Relaxed structures: Li2InCl3

In Li2InCl3, a fraction x of the Li atoms was replaced by Ag. Every composition used one cell of 12 atoms with 4 of these sites, and the atoms and the lattice relaxed.

Li2InCl3 (Immm), relaxed in r2SCAN (our DFT code):
{"group": "Immm", "cell": {"a": 4.097, "b": 5.196, "c": 12.598}, "sites": [["Cl", "2c", 0, 0, 0.5], ["Cl", "4j", 0, 0.5, 0.2934], ["In", "2a", 0, 0, 0], ["Li", "4i", 0, 0, 0.3091]]}

Li2InCl3 (Immm), relaxed in PBEsol (our DFT code):
{"group": "Immm", "cell": {"a": 4.009, "b": 5.108, "c": 12.609}, "sites": [["Cl", "2c", 0, 0, 0.5], ["Cl", "4j", 0, 0.5, 0.2969], ["In", "2a", 0, 0, 0], ["Li", "4i", 0, 0, 0.3096]]}

Li2InCl3 (started in Immm), relaxed in rMS-RPBEl (VASP):
{"group": "C2/m", "cell": {"a": 6.788, "b": 12.909, "c": 4.168, "beta": 127.82}, "sites": [["Cl", "2b", 0, 0.5, 0], ["Cl", "4h", 0, 0.2072, 0.5], ["In", "2a", 0, 0, 0], ["Li", "4g", 0, 0.3095, 0]]}

Li3AgIn2Cl6 (C2), unstable to distortion according to a learned potential, relaxed in PBEsol (our DFT code):
{"group": "C2", "cell": {"a": 6.549, "b": 12.924, "c": 6.565, "beta": 105.55}, "sites": [["Ag", "2b", 0, 0.8184, 0.5], ["Cl", "2a", 0, 0.4984, 0], ["Cl", "2b", 0, 0.0114, 0.5], ["Cl", "4c", 0.2413, 0.296, 0.7602], ["Cl", "4c", 0.2458, 0.1938, 0.2423], ["In", "2a", 0, 0.0005, 0], ["In", "2b", 0, 0.5008, 0.5], ["Li", "2a", 0, 0.3092, 0], ["Li", "2a", 0, 0.6862, 0], ["Li", "2b", 0, 0.1953, 0.5]]}

LiAgInCl3 (Imm2), relaxed in r2SCAN (our DFT code):
{"group": "Imm2", "cell": {"a": 3.998, "b": 5.377, "c": 13.455}, "sites": [["Ag", "2a", 0, 0, 0.3204], ["Cl", "2a", 0, 0, 0.5104], ["Cl", "2b", 0, 0.5, 0.2887], ["Cl", "2b", 0, 0.5, 0.6847], ["In", "2a", 0, 0, 0.0061], ["Li", "2a", 0, 0, 0.6898]]}

LiAgInCl3 (Imm2), relaxed in PBEsol (our DFT code):
{"group": "Imm2", "cell": {"a": 3.926, "b": 5.285, "c": 13.29}, "sites": [["Ag", "2a", 0, 0, 0.3196], ["Cl", "2a", 0, 0, 0.509], ["Cl", "2b", 0, 0.5, 0.2936], ["Cl", "2b", 0, 0.5, 0.6852], ["In", "2a", 0, 0, 0.0025], ["Li", "2a", 0, 0, 0.6901]]}

LiAg3In2Cl6 (C2), unstable to distortion according to a learned potential, relaxed in PBEsol (our DFT code):
{"group": "C2", "cell": {"a": 6.634, "b": 13.466, "c": 6.666, "beta": 107.61}, "sites": [["Ag", "2a", 0, 0.3219, 0], ["Ag", "2b", 0, 0.185, 0.5], ["Ag", "2b", 0, 0.8115, 0.5], ["Cl", "2a", 0, 0.509, 0], ["Cl", "2b", 0, 0.9991, 0.5], ["Cl", "4c", 0.2431, 0.8033, 0.2419], ["Cl", "4c", 0.2446, 0.6863, 0.7636], ["In", "2a", 0, 0.0005, 0], ["In", "2b", 0, 0.5031, 0.5], ["Li", "2a", 0, 0.6908, 0]]}

Ag2InCl3 (Immm), relaxed in r2SCAN (our DFT code):
{"group": "Immm", "cell": {"a": 3.971, "b": 5.495, "c": 14.03}, "sites": [["Ag", "4i", 0, 0, 0.3161], ["Cl", "2c", 0, 0, 0.5], ["Cl", "4j", 0, 0.5, 0.3126], ["In", "2a", 0, 0, 0]]}

Ag2InCl3 (Immm), relaxed in PBEsol (our DFT code):
{"group": "Immm", "cell": {"a": 3.902, "b": 5.406, "c": 13.768}, "sites": [["Ag", "4i", 0, 0, 0.3163], ["Cl", "2c", 0, 0, 0.5], ["Cl", "4j", 0, 0.5, 0.312], ["In", "2a", 0, 0, 0]]}
